Relaxed surfaces of Na3CuTa2Sb2O12 (P42/n)

Miller indices refer to the conventional cell with roughly a = 7.7 Å, c = 7.6 Å. A slab's termination, or an adsorbate's site, needn't be the most stable one. Unless it was free, the lattice is the bulk crystal's, which may come from another functional.

A (001) slab (4 Cu, 12 Na, 48 O, 8 Sb and 8 Ta atoms), relaxed in r2SCAN with the first 32 atoms held:
80
Lattice="7.6846 0 0 0 7.6846 0 0 0 30.1246" pbc="T T F"
O 5.759 0.213 12.834
O 5.768 3.629 12.834
O 3.948 5.768 12.763
O 7.579 5.759 12.763
Ta 0 0 13.2
Sb 3.842 0 13.2
Sb 0 3.842 13.2
Ta 3.842 3.842 13.2
O 0.106 1.926 13.637
O 3.737 1.916 13.637
O 1.917 4.055 13.567
O 1.926 7.472 13.567
Na 5.763 1.921 15.008
Na 1.921 1.921 15.117
O 4.242 4.247 15.116
O 7.279 4.242 15.117
Cu 5.763 5.763 15.117
O 4.247 7.285 15.117
O 7.285 7.279 15.116
Na 1.921 5.763 15.225
O 1.916 0.106 16.596
O 1.926 3.737 16.596
O 4.055 1.926 16.667
O 7.472 1.917 16.667
Sb 0 0 17.033
Ta 3.842 0 17.033
Ta 0 3.842 17.033
Sb 3.842 3.842 17.033
O 0.213 5.768 17.4
O 3.629 5.759 17.4
O 5.759 3.948 17.47
O 5.768 7.579 17.47
Na 1.921 5.763 7.412
O 4.387 4.501 7.539
O 7.14 7.026 7.539
Na 1.921 1.921 7.593
O 7.075 4.465 7.611
Cu 5.763 5.763 7.553
O 4.452 7.062 7.611
O 1.928 3.899 8.824
O 1.914 7.628 8.824
O 0 1.908 8.944
O 3.842 1.934 8.944
Sb 3.876 3.89 9.324
Ta 7.629 3.858 9.295
Sb 7.651 7.637 9.324
Ta 3.898 7.669 9.295
O 5.763 0.04 9.936
O 5.764 3.802 9.936
O 0.107 5.744 9.932
O 3.736 5.783 9.932
Na 5.763 1.921 11.212
O 0.473 0.455 11.289
O 3.358 0.486 11.325
Cu 1.921 1.921 11.278
O 0.485 3.356 11.325
O 3.37 3.388 11.289
Na 1.921 5.763 11.346
Na 5.763 5.763 11.256
Na 5.763 1.921 18.751
O 0.479 0.501 18.906
O 3.422 0.486 18.936
Cu 1.921 1.921 18.941
O 3.363 3.342 18.906
O 0.42 3.356 18.936
Na 5.763 5.763 19.011
Na 1.921 5.763 19.184
O 5.865 0.161 20.209
O 5.662 3.681 20.209
O 7.58 5.598 20.709
O 3.947 5.929 20.709
Sb 3.857 0.21 20.917
Sb 7.67 3.633 20.917
Ta 3.919 4.045 20.974
Ta 7.608 7.482 20.974
O 1.83 0.018 21.059
O 2.012 3.825 21.059
O 7.147 0.295 22.625
O 4.38 3.547 22.625
Na 5.763 1.921 23.242

A (001) slab (4 Cu, 12 Na, 48 O, 8 Sb and 8 Ta atoms), relaxed in r2SCAN with the first 36 atoms held:
80
Lattice="7.6846 0 0 0 7.6846 0 0 0 30.2323" pbc="T T F"
O 0.213 5.768 11.65
O 3.629 5.759 11.65
O 5.759 3.948 11.72
O 5.768 7.579 11.72
Na 5.763 1.921 13.091
O 0.4 0.405 13.2
O 3.437 0.4 13.199
Cu 1.921 1.921 13.2
O 0.405 3.442 13.199
O 3.442 3.437 13.2
Na 5.763 5.763 13.2
Na 1.921 5.763 13.308
O 5.759 0.213 14.75
O 5.768 3.629 14.75
O 3.948 5.768 14.679
O 7.579 5.759 14.679
Ta 0 0 15.116
Sb 3.842 0 15.116
Sb 0 3.842 15.116
Ta 3.842 3.842 15.116
O 1.917 4.055 15.483
O 1.926 7.472 15.483
O 0.106 1.926 15.553
O 3.737 1.916 15.553
Na 5.763 1.921 16.924
Na 1.921 1.921 17.033
O 4.242 4.247 17.032
O 7.279 4.242 17.033
Cu 5.763 5.763 17.033
O 4.247 7.285 17.033
O 7.285 7.279 17.032
Na 1.921 5.763 17.141
O 1.916 0.106 18.512
O 1.926 3.737 18.512
O 4.055 1.926 18.583
O 7.472 1.917 18.583
O 5.756 4.596 6.875
O 2.879 5.356 7.144
Sb 3.508 7.399 7.26
O 3.919 2.248 7.596
Ta 4.212 4.072 7.573
O 1.783 0.182 7.712
Na 0.596 5.898 7.803
Na 5.792 1.561 9.089
Na 1.911 1.862 9.171
O 4.36 7.192 9.319
O 4.485 4.432 9.443
O 7.17 4.485 9.441
Cu 5.824 5.856 9.421
O 7.099 7.211 9.378
O 4.078 1.922 10.833
O 7.501 1.919 10.777
O 1.962 3.68 10.751
O 1.938 0.169 10.862
Ta 0.001 3.896 11.142
Ta 3.829 7.651 11.218
Sb 7.681 7.668 11.205
Sb 3.85 3.837 11.268
Sb 3.839 3.825 19.027
Ta 7.671 3.809 19.014
Sb 0.008 7.679 18.964
Ta 3.843 0.054 19.091
O 5.78 4.011 19.37
O 0.235 5.764 19.4
O 3.659 5.762 19.455
O 5.805 7.523 19.481
O 0.642 0.589 20.79
O 3.328 0.642 20.791
Cu 1.981 2.014 20.811
O 0.517 3.35 20.913
O 3.257 3.369 20.854
Na 1.95 5.403 21.143
Na 5.754 5.704 21.061
Na 4.439 2.055 22.429
O 5.625 4.024 22.52
O 0.077 6.09 22.636
Ta 0.37 0.23 22.659
Sb 7.35 3.557 22.972
O 6.721 1.514 23.089
O 1.913 0.753 23.357

A (102) slab (6 Cu, 18 Na, 72 O, 12 Sb and 12 Ta atoms), relaxed in r2SCAN with the first 44 atoms held:
120
Lattice="7.6846 0 0 0 17.1751 0 0 0 25.0933" pbc="T T F"
Na 1.921 2.558 10.783
Cu 1.921 11.146 10.783
Na 5.763 2.606 10.88
Na 5.763 11.194 10.88
O 1.917 5.16 11.218
O 7.579 7.043 11.176
O 3.948 7.051 11.172
O 5.759 13.62 11.203
O 0.4 9.789 11.459
O 3.437 9.785 11.463
Sb 0 5.133 11.641
Ta 3.842 5.133 11.641
Ta 0 13.72 11.641
Sb 3.842 13.72 11.641
O 4.247 0.481 11.819
O 7.285 0.477 11.822
O 0.106 3.223 12.105
O 3.737 3.214 12.109
O 5.768 5.106 12.064
O 1.926 13.821 12.079
Na 1.921 7.659 12.401
Na 1.921 16.247 12.401
Na 5.763 7.707 12.498
Cu 5.763 16.295 12.498
O 4.055 12.169 12.824
O 7.472 12.161 12.828
O 5.768 9.992 13.012
O 1.926 1.34 13.123
O 4.242 14.938 13.175
O 7.279 14.933 13.177
Ta 0 1.694 13.356
Sb 3.842 1.694 13.356
Sb 0 10.282 13.356
Ta 3.842 10.282 13.356
O 0.405 5.63 13.535
O 3.442 5.625 13.536
O 5.759 2.049 13.589
O 1.916 10.571 13.7
O 0.213 8.403 13.883
O 3.629 8.395 13.887
Cu 1.921 4.269 14.213
Na 1.921 12.857 14.213
Na 5.763 4.317 14.31
Na 5.763 12.905 14.31
O 6.565 3.088 7.131
O 3.809 13.34 7.293
O 0.008 13.433 7.293
Na 5.896 0.54 7.353
Na 5.727 8.772 7.373
Na 1.839 15.001 7.517
Na 5.749 14.531 8.005
O 3.738 16.627 7.966
O 0.147 16.667 7.997
Sb 3.872 3.442 8.11
O 1.865 3.898 8.106
O 1.909 11.508 8.147
Ta 0.054 3.419 8.435
O 4.044 9.932 8.436
Sb 0.011 11.918 8.355
Ta 3.767 11.932 8.4
O 4.289 7.225 8.453
O 7.146 7.24 8.514
O 7.485 9.969 8.46
O 5.746 12.012 8.689
Na 2.116 6.214 8.809
Cu 5.685 6.074 9.04
O 3.869 1.979 9.318
O 0.018 1.955 9.503
O 4.278 4.694 9.641
O 7.091 4.712 9.677
O 1.925 8.318 9.658
Ta 3.812 17.014 9.726
O 5.769 17.112 9.691
Ta 7.641 8.521 9.813
Sb 3.885 8.563 9.836
Sb 0.04 17.045 9.835
O 1.926 0.223 10.25
O 0.404 12.333 10.234
O 3.411 12.391 10.236
O 5.765 8.895 10.314
O 3.669 15.202 10.375
O 0.184 15.214 10.477
O 3.975 0.208 14.644
O 7.503 0.216 14.562
O 5.755 6.622 14.634
O 1.904 15.385 14.69
O 0.45 3.044 14.824
O 3.387 2.97 14.824
Sb 7.67 15.534 15.125
Sb 3.881 6.877 15.184
Ta 7.629 6.938 15.212
Ta 3.86 15.564 15.211
O 7.14 10.71 15.295
O 4.313 10.751 15.358
O 5.755 15.291 15.381
O 1.921 6.994 15.554
O 0.118 13.499 15.596
O 3.683 13.454 15.604
Na 2.149 9.272 15.928
Cu 5.666 9.349 16.019
O 5.762 3.406 16.278
O 3.924 5.41 16.519
O 7.601 5.392 16.507
O 4.222 8.226 16.532
O 7.147 8.208 16.46
Ta 3.861 3.43 16.627
Ta 0.142 11.939 16.583
Sb 0.007 3.457 16.679
O 1.944 11.43 16.925
Sb 3.892 12.045 16.876
O 0.139 16.027 16.996
O 3.664 15.97 17.037
O 1.927 3.707 17.152
Na 5.842 0.522 17.327
Cu 1.897 15.997 17.31
Na 1.95 5.966 17.6
O 4.005 2.143 17.883
O 7.524 2.089 17.92
O 6.679 11.95 17.914
Na 1.937 1.551 18.432

A (100) slab (4 Cu, 12 Na, 48 O, 8 Sb and 8 Ta atoms), relaxed in r2SCAN with the first 30 atoms held:
80
Lattice="7.6846 0 0 0 7.6661 0 0 0 28.758" pbc="T T F"
O 4.242 1.917 12.813
O 7.279 1.916 12.818
O 1.917 3.466 13.005
O 5.759 7.229 13.113
Ta 0 0 13.218
Sb 3.842 0 13.218
Sb 0 3.833 13.218
Ta 3.842 3.833 13.218
O 1.926 0.437 13.324
O 5.768 4.2 13.431
O 3.442 5.749 13.623
O 0.405 5.75 13.618
O 4.055 0.367 15.135
O 7.472 0.367 15.144
Na 1.921 1.917 15.139
Na 5.763 2.025 15.139
O 0.106 3.396 15.135
O 3.737 3.396 15.144
Cu 1.921 5.75 15.139
Na 5.763 5.858 15.139
O 0.4 5.749 16.655
O 3.437 5.75 16.661
O 5.759 4.2 16.848
O 1.916 0.437 16.955
Sb 0 0 17.061
Ta 3.842 0 17.061
Ta 0 3.833 17.061
Sb 3.842 3.833 17.061
O 5.768 7.229 17.166
O 1.926 3.466 17.274
Na 1.868 1.658 7.218
Na 5.775 1.926 7.386
Na 5.9 6.098 7.432
O 4.058 0.369 7.495
O 7.451 0.354 7.469
O 0.461 3.562 7.596
O 3.322 3.57 7.554
Cu 1.895 4.879 7.883
O 5.747 4.122 9.017
O 0.445 5.725 9.002
O 3.348 5.71 9.019
O 1.919 0.473 9.312
Ta 3.836 7.655 9.256
Sb 7.683 7.66 9.309
Ta 7.663 3.743 9.426
Sb 3.835 3.761 9.423
O 5.751 7.184 9.537
O 4.313 1.899 9.887
O 7.195 1.9 9.887
O 1.908 3.498 9.929
Na 1.917 5.662 11.201
Na 1.978 1.694 11.307
Cu 5.748 1.874 11.327
O 4.057 4.252 11.329
O 7.473 4.311 11.35
Na 5.735 5.806 11.305
O 0.185 7.341 11.306
O 3.628 7.3 11.347
O 4.281 1.935 17.469
O 7.219 1.907 17.46
Cu 5.759 1.874 18.934
O 3.966 4.396 18.915
Na 1.84 1.772 18.988
O 7.56 4.201 18.968
O 3.634 7.342 19.004
O 0.284 7.375 18.991
Na 1.863 5.679 19.096
Na 5.787 5.821 19.09
O 7.157 1.903 20.287
O 4.313 1.986 20.276
Ta 3.862 3.873 20.712
O 1.983 3.314 20.77
Sb 7.656 3.762 20.913
Sb 3.704 0.027 21.036
Ta 7.479 7.588 20.964
O 0.319 5.709 21.108
O 5.705 4.118 21.217
O 3.424 5.635 21.199
O 5.621 7.307 21.168
O 0.739 0.576 22.279

A (112) slab (8 Cu, 24 Na, 96 O, 16 Sb and 16 Ta atoms), relaxed in r2SCAN with the first 64 atoms held:
160
Lattice="10.8677 0 0 0 13.2995 0 0 0 28.5694" pbc="T T F"
O 9.362 2.961 11.726
O 1.512 9.616 11.723
O 4.147 10.263 12.249
O 3.928 3.384 12.326
O 6.714 3.608 12.253
O 6.946 10.039 12.322
Sb 0 2.188 12.72
Sb 5.434 2.188 12.72
Cu 0 5.513 12.72
O 2.148 5.51 12.722
Na 5.434 5.513 12.72
O 8.72 5.516 12.718
Ta 0 8.838 12.72
Ta 5.434 8.838 12.72
Cu 0 12.163 12.72
O 2.148 12.16 12.723
Na 5.434 12.163 12.72
O 8.72 12.166 12.719
O 6.94 0.992 13.115
O 3.922 7.637 13.119
O 4.153 0.768 13.188
O 6.721 7.412 13.191
O 1.506 1.415 13.714
O 9.356 8.06 13.718
O 9.587 1.272 13.902
O 1.287 7.916 13.905
O 10.864 3.758 13.959
O 10.864 10.407 13.958
Na 8.151 3.23 14.198
Na 2.717 9.88 14.198
Sb 2.717 6.618 14.286
Sb 8.151 6.618 14.286
Ta 2.717 13.267 14.286
Ta 8.151 13.267 14.286
Na 2.717 3.355 14.375
Na 8.151 10.005 14.375
O 5.438 2.828 14.615
O 5.438 9.477 14.614
O 4.147 5.32 14.668
O 6.714 11.964 14.671
O 6.946 5.176 14.855
O 3.928 11.82 14.859
O 9.581 5.823 15.382
O 1.28 12.467 15.385
O 1.512 5.598 15.454
O 9.362 12.243 15.458
Na 0 1.073 15.853
O 3.286 1.075 15.85
Cu 5.434 1.073 15.853
O 7.581 1.069 15.854
Ta 0 4.398 15.853
Ta 5.434 4.398 15.853
Na 0 7.722 15.853
O 3.286 7.726 15.851
Cu 5.434 7.722 15.853
O 7.581 7.72 15.855
Sb 0 11.047 15.853
Sb 5.434 11.047 15.853
O 1.506 9.852 16.247
O 1.287 2.972 16.324
O 9.356 3.197 16.251
O 9.587 9.627 16.32
O 6.94 10.274 16.847
O 3.922 3.619 16.85
O 2.007 10.154 7.057
O 3.435 7.544 7.51
O 1.231 3.583 7.727
Na 2.62 5.436 7.693
Sb 2.555 2.269 7.91
Na 2.826 12.119 7.856
Ta 2.516 8.908 8.233
O 5.106 0.837 8.302
O 5.331 4.429 8.445
Na 9.999 3.207 8.469
O 5.366 11.348 8.632
Na 9.923 9.654 8.9
O 1.659 0.786 8.953
O 9.774 1.046 8.98
O 9.333 7.48 9.012
O 1.066 8.068 9.114
Sb 5.513 6.176 9.276
Cu 5.425 2.993 9.565
Ta 5.416 12.936 9.597
O 3.39 3.104 9.662
O 7.341 3.222 9.721
O 3.533 9.763 9.685
Cu 5.543 9.81 9.681
O 7.443 9.91 9.685
Sb 10.749 6.553 9.754
O 1.423 11.615 9.828
Ta 0.051 13.221 9.758
O 1.543 5.513 9.922
O 9.683 4.941 9.998
O 9.592 11.803 9.961
O 6.947 5.827 10.578
O 4.122 5.66 10.662
O 3.875 12.528 10.653
O 6.981 12.545 10.686
Na 8.082 1.23 10.76
O 5.433 1.544 10.829
O 5.473 8.329 10.842
Na 7.918 7.878 10.885
Ta 8.101 4.331 11.044
Ta 2.706 4.374 11.107
Na 2.768 7.591 11.13
Sb 2.706 11.016 11.137
Sb 8.176 11.023 11.108
Na 2.829 1.214 11.163
O 1.291 3.084 11.526
O 9.574 9.665 11.528
O 0.088 0.536 11.553
O 0.041 7.149 11.604
O 6.759 3.603 17.044
O 5.433 6.083 16.98
O 5.532 12.711 17.02
O 4.13 10.263 17.056
Na 8.235 5.553 17.315
Sb 8.111 2.252 17.423
Sb 2.725 2.193 17.478
Ta 8.147 8.849 17.47
Ta 2.68 8.935 17.518
Na 8.286 12.112 17.566
O 0.05 4.918 17.726
Na 2.476 5.389 17.745
O 10.86 11.703 17.746
Na 2.651 11.969 17.73
O 9.47 0.845 17.758
O 1.382 7.497 17.849
O 1.665 0.625 18.045
O 9.391 7.453 18.091
O 6.751 7.978 18.502
O 4.267 1.556 18.575
O 4.064 8.178 18.715
Ta 5.475 0.02 18.815
O 7.007 1.445 18.761
Sb 5.295 6.684 18.826
O 1.864 10.009 18.832
O 2.005 3.319 18.904
Cu 0.096 3.445 18.9
O 8.938 3.501 18.874
O 8.833 10.138 18.908
Ta 10.853 0.344 18.977
Cu 10.835 10.24 18.981
Sb 0.098 7.067 19.291
O 4.005 5.577 19.546
O 6.767 5.62 19.616
O 4.243 12.269 19.563
O 6.985 12.317 19.662
Na 4.72 10.081 19.904
O 10.765 1.915 19.96
Na 4.053 3.453 20.06
O 10.764 8.817 20.111
O 10.322 12.48 20.239
Ta 8 4.372 20.363
Na 8.007 7.615 20.75
Sb 7.984 10.893 20.702
Na 8.285 1.106 20.774
O 6.705 9.532 20.864
O 9.093 5.507 21.205
O 7.335 3.105 21.438
